Relaxed crystal structures

Na3AlAs2 (Ibam), relaxed in r2SCANh:
{"group": "Ibam", "cell": {"a": 6.912, "b": 13.571, "c": 6.156}, "sites": [["Na", "4a", 0, 0, 0.25], ["Na", "8j", 0.1892, 0.3112, 0], ["Al", "4b", 0.5, 0, 0.25], ["As", "8j", 0.2008, 0.6032, 0]]}

Na3AlP2 (Ibam), relaxed in r2SCANh:
{"group": "Ibam", "cell": {"a": 6.748, "b": 13.187, "c": 5.999}, "sites": [["Na", "4a", 0, 0, 0.25], ["Na", "8j", 0.1886, 0.3092, 0], ["Al", "4b", 0.5, 0, 0.25], ["P", "8j", 0.1975, 0.6013, 0]]}

NaAlSe2 (I4/mcm), relaxed in r2SCANh:
{"group": "I4/mcm", "cell": {"a": 7.631, "c": 6.333}, "sites": [["Na", "4a", 0, 0, 0.25], ["Al", "4b", 0, 0.5, 0.25], ["Se", "8h", 0.1678, 0.6678, 0]]}

NaAlS2 (I-42d), relaxed in r2SCANh:
{"group": "I-42d", "cell": {"a": 6.272, "c": 9.147}, "sites": [["Na", "4a", 0, 0, 0], ["Al", "4b", 0, 0, 0.5], ["S", "8d", 0.3178, 0.25, 0.125]]}

Na3Al3P4 (P-43m), relaxed in r2SCANh:
{"group": "P-43m", "cell": {"a": 5.915}, "sites": [["Na", "3d", 0.5, 0, 0], ["Al", "3c", 0, 0.5, 0.5], ["P", "4e", 0.2716, 0.2716, 0.2716]]}

NaAlP2 (I-4m2), relaxed in r2SCANh:
{"group": "I-4m2", "cell": {"a": 3.974, "c": 9.747}, "sites": [["Na", "2a", 0, 0, 0], ["Al", "2c", 0, 0.5, 0.25], ["P", "4e", 0, 0, 0.3876]]}

LiAlP2 (C2221), relaxed in r2SCANh:
{"group": "C222_1", "cell": {"a": 6.339, "b": 9.756, "c": 4.6}, "sites": [["Li", "4a", 0.8266, 0, 0], ["Al", "4b", 0, 0.2562, 0.25], ["P", "8c", 0.2463, 0.1121, 0.001]]}

NaAlS2 (I-4m2), relaxed in r2SCANh:
{"group": "I-4m2", "cell": {"a": 3.571, "c": 12.701}, "sites": [["Na", "2a", 0, 0, 0], ["Al", "2c", 0, 0.5, 0.25], ["S", "4e", 0, 0, 0.3593]]}

NaAlS2 (C2), relaxed in r2SCANh:
{"group": "C2", "cell": {"a": 5.691, "b": 4.452, "c": 6.556, "beta": 102.64}, "sites": [["Na", "2b", 0, 0.25, 0.5], ["Al", "2a", 0, -0.0321, 0], ["S", "4c", 0.3052, 0.2167, 0.216]]}

NaAlSi (P4/nmm), relaxed in r2SCANh:
{"group": "P4/nmm", "origin": 2, "cell": {"a": 4.114, "c": 7.299}, "sites": [["Na", "2c", 0.25, 0.25, 0.6375], ["Al", "2a", 0.75, 0.25, 0], ["Si", "2c", 0.25, 0.25, 0.2074]]}

NaAlS2 (I4/mcm), relaxed in r2SCANh:
{"group": "I4/mcm", "cell": {"a": 7.261, "c": 6.037}, "sites": [["Na", "4a", 0, 0, 0.25], ["Al", "4b", 0, 0.5, 0.25], ["S", "8h", 0.1648, 0.6648, 0]]}

NaAlS2 (R-3m), relaxed in r2SCANh:
{"group": "R-3m", "cell": {"a": 3.549, "c": 19.591}, "sites": [["Na", "3a", 0, 0, 0], ["Al", "3b", 0, 0, 0.5], ["S", "6c", 0, 0, 0.2339]]}
